Relaxed surfaces of EuCu2Al3 (P6/mmm)

Miller indices refer to the conventional cell with roughly a = 5.4 Å, c = 4.1 Å. A slab's termination, or an adsorbate's site, needn't be the most stable one. Unless it was free, the lattice is the bulk crystal's, which may come from another functional.

A (10-10) slab with H added as an adsorbate (Al12Cu8Eu4H), relaxed in RPBE with the first 12 atoms held:
25
Lattice="5.5055 0 0 0 8.2634 0 0 0 23.4065" pbc="T T F"
Cu 2.753 0 6.781
Cu 2.753 4.132 6.781
Al 1.37 2.066 7.223
Al 4.136 2.066 7.223
Al 1.37 6.198 7.223
Al 4.136 6.198 7.223
Cu 0 0 7.82
Cu 0 4.132 7.82
Eu 2.753 0 9.659
Al 0 2.066 9.659
Eu 2.753 4.132 9.659
Al 0 6.198 9.659
Cu 0.017 0.007 11.317
Cu 0.017 4.125 11.317
Al 1.369 6.197 12.018
Al 4.123 6.198 12.038
Al 1.379 2.066 12.074
Al 4.127 2.066 12.082
Cu 2.737 4.146 12.856
Cu 2.736 8.249 12.856
Al 2.742 2.065 14.464
Eu 5.48 4.168 14.463
Al 2.753 6.198 14.451
Eu 5.479 8.228 14.464
H 4.266 6.197 15.371

A (10-10) slab with NH2 added as an adsorbate (Al12Cu8Eu4H2N), relaxed in RPBE with the first 12 atoms held:
27
Lattice="5.5055 0 0 0 8.2634 0 0 0 23.4065" pbc="T T F"
Eu 0 0 6.497
Al 2.753 2.066 6.494
Eu 0 4.132 6.497
Al 2.753 6.198 6.494
Cu 2.753 0 8.088
Cu 2.753 4.132 8.088
Al 1.376 2.066 8.864
Al 4.129 2.066 8.864
Al 1.376 6.198 8.864
Al 4.129 6.198 8.864
Cu 0 0 9.659
Cu 0 4.132 9.659
Eu 2.76 0.01 11.19
Al 5.505 2.067 11.243
Eu 2.743 4.126 11.188
Al 5.505 6.2 11.339
Cu 5.474 4.113 12.849
Cu 0.029 0.023 12.851
Al 4.146 2.043 13.671
Al 1.354 2.095 13.673
Al 1.379 6.169 13.82
Al 4.121 6.229 13.819
Cu 2.701 0.031 14.02
Cu 2.799 4.105 14.017
N 5.503 6.193 15.259
H 5.481 5.36 15.852
H 0.019 7.023 15.857

A (10-10) slab with NH2 added as an adsorbate (Al12Cu8Eu4H2N), relaxed in RPBE with the first 12 atoms held:
27
Lattice="5.5055 0 0 0 8.2634 0 0 0 23.4065" pbc="T T F"
Cu 2.753 0 6.781
Cu 2.753 4.132 6.781
Al 1.37 2.066 7.223
Al 4.136 2.066 7.223
Al 1.37 6.198 7.223
Al 4.136 6.198 7.223
Cu 0 0 7.82
Cu 0 4.132 7.82
Eu 2.753 0 9.659
Al 0 2.066 9.659
Eu 2.753 4.132 9.659
Al 0 6.198 9.659
Cu 0.007 0.01 11.296
Cu 0.025 4.131 11.302
Al 1.366 6.207 12.035
Al 4.131 6.2 12.043
Al 1.391 2.065 12.064
Al 4.135 2.08 12.072
Cu 2.73 4.149 12.845
Cu 2.787 8.252 12.889
Eu 0.039 0.049 14.395
Al 2.745 6.185 14.419
Al 2.753 2.086 14.467
Eu 5.471 4.169 14.455
N 3.935 5.84 15.94
H 3.536 5.091 16.52
H 4.076 6.611 16.601
